Relaxed structures: Fddd TiGe2(010) on R-3m Bi(01-12)

2 cells of TiGe2(010) on 2 of Bi(01-12), with [100] along [01-1-1]; the film is strained by +3.5% and −4.5% in the plane and +0.0% along its normal. The learned potential PET-MAD placed the film on the substrate, for up to three pairs of terminations. DFT then relaxed up to 6 Å on each side of the interface, with the rest of the substrate held and the rest of the film rigid, and the same atoms of each slab alone.

The interface (16 Bi, 24 Ge and 12 Ti atoms), relaxed in r2SCAN+rVV10:
52
Lattice="0 4.7916 0 -9.0474 0 0 0 0 38.4" pbc="T T F"
Bi -4.533 3.027 7.291
Bi -0.009 3.027 7.291
Bi -6.794 0.256 7.354
Bi -2.271 0.256 7.354
Bi -6.793 0.551 10.405
Bi -2.27 0.551 10.405
Bi -4.531 2.61 10.368
Bi -0.007 2.61 10.368
Bi -4.537 3.022 13.544
Bi -2.266 0.255 13.633
Bi -0.042 2.985 13.734
Bi -6.799 0.251 13.787
Bi -4.502 2.637 16.832
Bi -2.561 0.302 17.021
Bi -6.97 0.489 17.004
Bi -8.997 2.795 17.022
Ge -0.927 0.93 19.192
Ge -5.767 3.004 19.285
Ti -3.383 1.899 19.882
Ti -7.893 4.31 19.863
Ge -5.654 0.71 20.569
Ge -1.136 3.169 20.557
Ge -3.406 4.313 21.053
Ge -7.913 1.925 21.153
Ti -1.149 0.732 21.98
Ti -5.65 3.139 22.014
Ge -3.399 1.923 22.69
Ge -7.924 4.326 22.73
Ge -5.655 0.741 23.339
Ge -1.147 3.125 23.326
Ti -3.401 4.325 24.041
Ti -7.923 1.934 24.065
Ge -1.137 0.736 24.876
Ge -5.661 3.131 24.876
Ge -3.4 1.933 25.505
Ge -7.923 4.329 25.505
Ti -5.662 0.736 26.268
Ti -1.138 3.132 26.268
Ge -7.925 1.93 27.055
Ge -3.401 4.326 27.055
Ge -1.142 0.734 27.63
Ge -5.666 3.13 27.63
Ti -3.406 1.93 28.318
Ti -7.93 4.326 28.318
Ge -5.662 0.72 29.28
Ge -1.138 3.116 29.28
Ge -7.914 1.926 29.822
Ge -3.391 4.321 29.822
Ti -1.116 0.719 30.422
Ti -5.64 3.115 30.422
Ge -3.379 1.906 31.142
Ge -7.902 4.301 31.142

The strained slab of Fddd TiGe2(010) alone (24 Ge and 12 Ti atoms), relaxed in r2SCAN+rVV10:
36
Lattice="0 4.7916 0 -9.0474 0 0 0 0 25.6" pbc="T T F"
Ge -1.157 0.771 6.784
Ge -5.682 3.164 6.785
Ti -3.417 1.969 7.527
Ti -7.942 4.366 7.526
Ge -5.676 0.767 8.094
Ge -1.153 3.164 8.093
Ge -7.935 1.97 8.605
Ge -3.411 4.365 8.608
Ti -1.15 0.768 9.626
Ti -5.673 3.165 9.626
Ge -3.412 1.967 10.322
Ge -7.935 4.362 10.322
Ge -5.673 0.769 10.905
Ge -1.149 3.165 10.905
Ti -7.934 1.968 11.656
Ti -3.411 4.364 11.655
Ge -1.146 0.769 12.489
Ge -5.67 3.165 12.489
Ge -3.409 1.966 13.117
Ge -7.933 4.362 13.117
Ti -5.671 0.77 13.88
Ti -1.148 3.166 13.88
Ge -7.934 1.964 14.668
Ge -3.411 4.36 14.668
Ge -1.151 0.768 15.242
Ge -5.675 3.164 15.242
Ti -3.416 1.964 15.931
Ti -7.939 4.36 15.931
Ge -5.671 0.754 16.892
Ge -1.147 3.15 16.892
Ge -7.924 1.959 17.435
Ge -3.4 4.355 17.435
Ti -1.125 0.753 18.035
Ti -5.649 3.149 18.035
Ge -3.388 1.94 18.755
Ge -7.912 4.335 18.755
